Relaxed structures from a DFT study of these cases:
- an antiparallel bilayer of SnSe2 in AbC AcB stacking; at +2% biaxial strain, sites lettered from the bottom, anions in capitals
- an antiparallel bilayer of SnSe2 midway between AbC AcB and AbC BaC stacking; at +2% biaxial strain, sites lettered from the bottom, anions in capitals
- an antiparallel bilayer of SnSe2 in AbC CbA stacking; at +2% biaxial strain, sites lettered from the bottom, anions in capitals
- an antiparallel bilayer of SnSe2 sliding from AbC AcB to AbC BaC stacking; at +2% biaxial strain, sites lettered from the bottom, anions in capitals
- an antiparallel bilayer of SnSe2 with its upper layer shifted 1/6 of the cell's long diagonal from AbC CbA stacking; at +2% biaxial strain, sites lettered from the bottom, anions in capitals
- an antiparallel bilayer of SnSe2 with its upper layer shifted 5/12 of the cell's long diagonal from AbC CbA stacking; at +2% biaxial strain, sites lettered from the bottom, anions in capitals

They can include metastable forms, forms that only their symmetry keeps from distorting, and reference structures, such as a clean host or a free molecule. Many lattices were held, and may come from another functional.

A free-standing sheet (2 Se and 1 Sn atoms), relaxed in r2SCAN+rVV10:
3
Lattice="3.3706 -1.946 0 3.3706 1.946 0 0 0 18" pbc="T T F"
Se 0 0 7.445
Sn 2.247 0 9
Se 4.494 0 10.555

A free-standing sheet (4 Se and 2 Sn atoms), relaxed in r2SCAN+rVV10:
6
Lattice="3.3706 -1.946 0 3.3706 1.946 0 0 0 24" pbc="T T F"
Se 0 0 6.925
Sn 2.247 0 8.481
Se 4.494 0 10.038
Se 4.494 0 13.962
Sn 2.247 0 15.519
Se 0 0 17.075

A free-standing sheet (4 Se and 2 Sn atoms), relaxed in r2SCAN+rVV10 with the layers' lateral shift held:
6
Lattice="3.3706 -1.946 0 3.3706 1.946 0 0 0 24" pbc="T T F"
Se 0.01 0 7.1
Sn 2.252 0 8.656
Se 4.479 0 10.214
Se 5.629 0 13.787
Sn 3.366 0 15.344
Se 1.116 0 16.9

A free-standing sheet (4 Se and 2 Sn atoms), relaxed in r2SCAN+rVV10:
6
Lattice="3.3706 -1.946 0 3.3706 1.946 0 0 0 24" pbc="T T F"
Se 0 0 7.363
Sn 2.247 0 8.92
Se 4.494 0 10.478
Se 0 0 13.523
Sn 4.494 0 15.082
Se 2.247 0 16.635

A free-standing sheet (4 Se and 2 Sn atoms), relaxed in r2SCAN+rVV10 with the layers' lateral shift held:
6
Lattice="3.3706 -1.946 0 3.3706 1.946 0 0 0 24" pbc="T T F"
Se 6.732 0 7.317
Sn 2.243 0 8.873
Se 4.507 0 10.431
Se 0.561 0 13.569
Sn 5.057 0 15.128
Se 2.809 0 16.682

A free-standing sheet (4 Se and 2 Sn atoms), relaxed in r2SCAN+rVV10 with the layers' lateral shift held:
6
Lattice="3.3706 -1.946 0 3.3706 1.946 0 0 0 24" pbc="T T F"
Se 6.736 0 7.287
Sn 2.245 0 8.842
Se 4.502 0 10.4
Se 1.131 0 13.6
Sn 5.616 0 15.158
Se 3.365 0 16.713

A free-standing sheet (2 Se and 1 Sn atoms), relaxed in r2SCAN+rVV10:
3
Lattice="3.347 -1.946 0 3.347 1.946 0 0 0 18" pbc="T T F"
Se 0 0 7.44
Sn 2.231 0 9
Se 4.463 0 10.56

A free-standing sheet (2 Se and 1 Sn atoms), relaxed in r2SCAN+rVV10:
3
Lattice="3.3941 -1.946 0 3.3941 1.946 0 0 0 18" pbc="T T F"
Se 0 0 7.449
Sn 2.263 0 9
Se 4.526 0 10.551

A free-standing sheet (2 Se and 1 Sn atoms), relaxed in rev-vdW-DF2:
3
Lattice="3.3907 -1.9576 0 3.3907 1.9576 0 0 0 18" pbc="T T F"
Se 0 0 7.42
Sn 2.26 0 9
Se 4.521 0 10.58

A free-standing sheet (4 Se and 2 Sn atoms), relaxed in rev-vdW-DF2:
6
Lattice="3.3907 -1.9576 0 3.3907 1.9576 0 0 0 24" pbc="T T F"
Se 0 0 6.924
Sn 2.26 0 8.505
Se 4.521 0 10.088
Se 4.521 0 13.912
Sn 2.26 0 15.495
Se 0 0 17.076

A free-standing sheet (4 Se and 2 Sn atoms), relaxed in rev-vdW-DF2 with the layers' lateral shift held:
6
Lattice="3.3907 -1.9576 0 3.3907 1.9576 0 0 0 24" pbc="T T F"
Se 0.018 0 7.129
Sn 2.269 0 8.711
Se 4.495 0 10.296
Se 5.67 0 13.705
Sn 3.383 0 15.289
Se 1.119 0 16.87

A free-standing sheet (4 Se and 2 Sn atoms), relaxed in rev-vdW-DF2:
6
Lattice="3.3907 -1.9576 0 3.3907 1.9576 0 0 0 24" pbc="T T F"
Se 0 0 7.435
Sn 2.26 0 9.017
Se 4.521 0 10.604
Se 0 0 13.394
Sn 4.521 0 14.987
Se 2.26 0 16.563

A free-standing sheet (4 Se and 2 Sn atoms), relaxed in rev-vdW-DF2 with the layers' lateral shift held:
6
Lattice="3.3907 -1.9576 0 3.3907 1.9576 0 0 0 24" pbc="T T F"
Se 6.764 0 7.39
Sn 2.253 0 8.971
Se 4.545 0 10.56
Se 0.564 0 13.44
Sn 5.088 0 15.03
Se 2.825 0 16.608

A free-standing sheet (4 Se and 2 Sn atoms), relaxed in rev-vdW-DF2 with the layers' lateral shift held:
6
Lattice="3.3907 -1.9576 0 3.3907 1.9576 0 0 0 24" pbc="T T F"
Se 6.77 0 7.344
Sn 2.257 0 8.924
Se 4.536 0 10.513
Se 1.145 0 13.487
Sn 5.648 0 15.076
Se 3.379 0 16.656

A free-standing sheet (2 Se and 1 Sn atoms), relaxed in rev-vdW-DF2:
3
Lattice="3.3669 -1.9576 0 3.3669 1.9576 0 0 0 18" pbc="T T F"
Se 0 0 7.416
Sn 2.245 0 9
Se 4.489 0 10.584

A free-standing sheet (2 Se and 1 Sn atoms), relaxed in rev-vdW-DF2:
3
Lattice="3.4144 -1.9576 0 3.4144 1.9576 0 0 0 18" pbc="T T F"
Se 0 0 7.425
Sn 2.276 0 9
Se 4.552 0 10.575

A free-standing sheet (2 Se and 1 Sn atoms), relaxed in optB86b-vdW:
3
Lattice="3.384 -1.9538 0 3.384 1.9538 0 0 0 18" pbc="T T F"
Se 0 0 7.42
Sn 2.256 0 9
Se 4.512 0 10.58

A free-standing sheet (4 Se and 2 Sn atoms), relaxed in optB86b-vdW:
6
Lattice="3.384 -1.9538 0 3.384 1.9538 0 0 0 24" pbc="T T F"
Se 0 0 6.929
Sn 2.256 0 8.51
Se 4.512 0 10.093
Se 4.512 0 13.907
Sn 2.256 0 15.49
Se 0 0 17.071

A free-standing sheet (4 Se and 2 Sn atoms), relaxed in optB86b-vdW with the layers' lateral shift held:
6
Lattice="3.384 -1.9538 0 3.384 1.9538 0 0 0 24" pbc="T T F"
Se 0.017 0 7.126
Sn 2.264 0 8.707
Se 4.487 0 10.293
Se 5.658 0 13.708
Sn 3.377 0 15.293
Se 1.117 0 16.873

A free-standing sheet (4 Se and 2 Sn atoms), relaxed in optB86b-vdW:
6
Lattice="3.384 -1.9538 0 3.384 1.9538 0 0 0 24" pbc="T T F"
Se 0 0 7.427
Sn 2.256 0 9.008
Se 4.512 0 10.595
Se 0 0 13.403
Sn 4.512 0 14.995
Se 2.256 0 16.572

A free-standing sheet (4 Se and 2 Sn atoms), relaxed in optB86b-vdW with the layers' lateral shift held:
6
Lattice="3.384 -1.9538 0 3.384 1.9538 0 0 0 24" pbc="T T F"
Se 6.752 0 7.382
Sn 2.249 0 8.963
Se 4.535 0 10.552
Se 0.563 0 13.449
Sn 5.078 0 15.038
Se 2.819 0 16.616

A free-standing sheet (4 Se and 2 Sn atoms), relaxed in optB86b-vdW with the layers' lateral shift held:
6
Lattice="3.384 -1.9538 0 3.384 1.9538 0 0 0 24" pbc="T T F"
Se 6.757 0 7.337
Sn 2.253 0 8.917
Se 4.526 0 10.505
Se 1.142 0 13.495
Sn 5.637 0 15.083
Se 3.373 0 16.663

A free-standing sheet (2 Se and 1 Sn atoms), relaxed in optB86b-vdW:
3
Lattice="3.3603 -1.9538 0 3.3603 1.9538 0 0 0 18" pbc="T T F"
Se 0 0 7.416
Sn 2.24 0 9
Se 4.481 0 10.584

A free-standing sheet (2 Se and 1 Sn atoms), relaxed in optB86b-vdW:
3
Lattice="3.4077 -1.9538 0 3.4077 1.9538 0 0 0 18" pbc="T T F"
Se 0 0 7.425
Sn 2.272 0 9
Se 4.543 0 10.575

A free-standing sheet (2 Se and 1 Sn atoms), relaxed in LDA:
3
Lattice="3.3313 -1.9233 0 3.3313 1.9233 0 0 0 18" pbc="T T F"
Se 0 0 7.443
Sn 2.221 0 9
Se 4.442 0 10.557

A free-standing sheet (4 Se and 2 Sn atoms), relaxed in LDA:
6
Lattice="3.3313 -1.9233 0 3.3313 1.9233 0 0 0 24" pbc="T T F"
Se 0 0 7.01
Sn 2.221 0 8.567
Se 4.442 0 10.127
Se 4.442 0 13.873
Sn 2.221 0 15.433
Se 0 0 16.99

A free-standing sheet (4 Se and 2 Sn atoms), relaxed in LDA with the layers' lateral shift held:
6
Lattice="3.3313 -1.9233 0 3.3313 1.9233 0 0 0 24" pbc="T T F"
Se 0.017 0 7.222
Sn 2.228 0 8.78
Se 4.418 0 10.344
Se 5.569 0 13.657
Sn 3.325 0 15.22
Se 1.101 0 16.777

A free-standing sheet (4 Se and 2 Sn atoms), relaxed in LDA:
6
Lattice="3.3313 -1.9233 0 3.3313 1.9233 0 0 0 24" pbc="T T F"
Se 0 0 7.565
Sn 2.221 0 9.123
Se 4.442 0 10.693
Se 0 0 13.304
Sn 4.442 0 14.881
Se 2.221 0 16.433

A free-standing sheet (4 Se and 2 Sn atoms), relaxed in LDA with the layers' lateral shift held:
6
Lattice="3.3313 -1.9233 0 3.3313 1.9233 0 0 0 24" pbc="T T F"
Se 6.642 0 7.523
Sn 2.212 0 9.081
Se 4.472 0 10.653
Se 0.555 0 13.347
Sn 4.999 0 14.921
Se 2.774 0 16.474

A free-standing sheet (4 Se and 2 Sn atoms), relaxed in LDA with the layers' lateral shift held:
6
Lattice="3.3313 -1.9233 0 3.3313 1.9233 0 0 0 24" pbc="T T F"
Se 6.648 0 7.473
Sn 2.217 0 9.03
Se 4.461 0 10.601
Se 1.129 0 13.399
Sn 5.548 0 14.97
Se 3.316 0 16.527

A free-standing sheet (2 Se and 1 Sn atoms), relaxed in LDA:
3
Lattice="3.308 -1.9233 0 3.308 1.9233 0 0 0 18" pbc="T T F"
Se 0 0 7.439
Sn 2.205 0 9
Se 4.411 0 10.561

A free-standing sheet (2 Se and 1 Sn atoms), relaxed in LDA:
3
Lattice="3.3546 -1.9233 0 3.3546 1.9233 0 0 0 18" pbc="T T F"
Se 0 0 7.448
Sn 2.236 0 9
Se 4.472 0 10.552

A free-standing sheet (4 Se and 2 Sn atoms), relaxed in r2SCAN+rVV10 with the layers' lateral shift held:
6
Lattice="3.3706 -1.946 0 3.3706 1.946 0 0 0 24" pbc="T T F"
Se 3.367 1.936 7.204
Sn 2.246 -0.006 8.759
Se 4.499 0.015 10.317
Se 1.128 0.471 13.683
Sn 5.616 0.492 15.241
Se 3.367 0.496 16.796
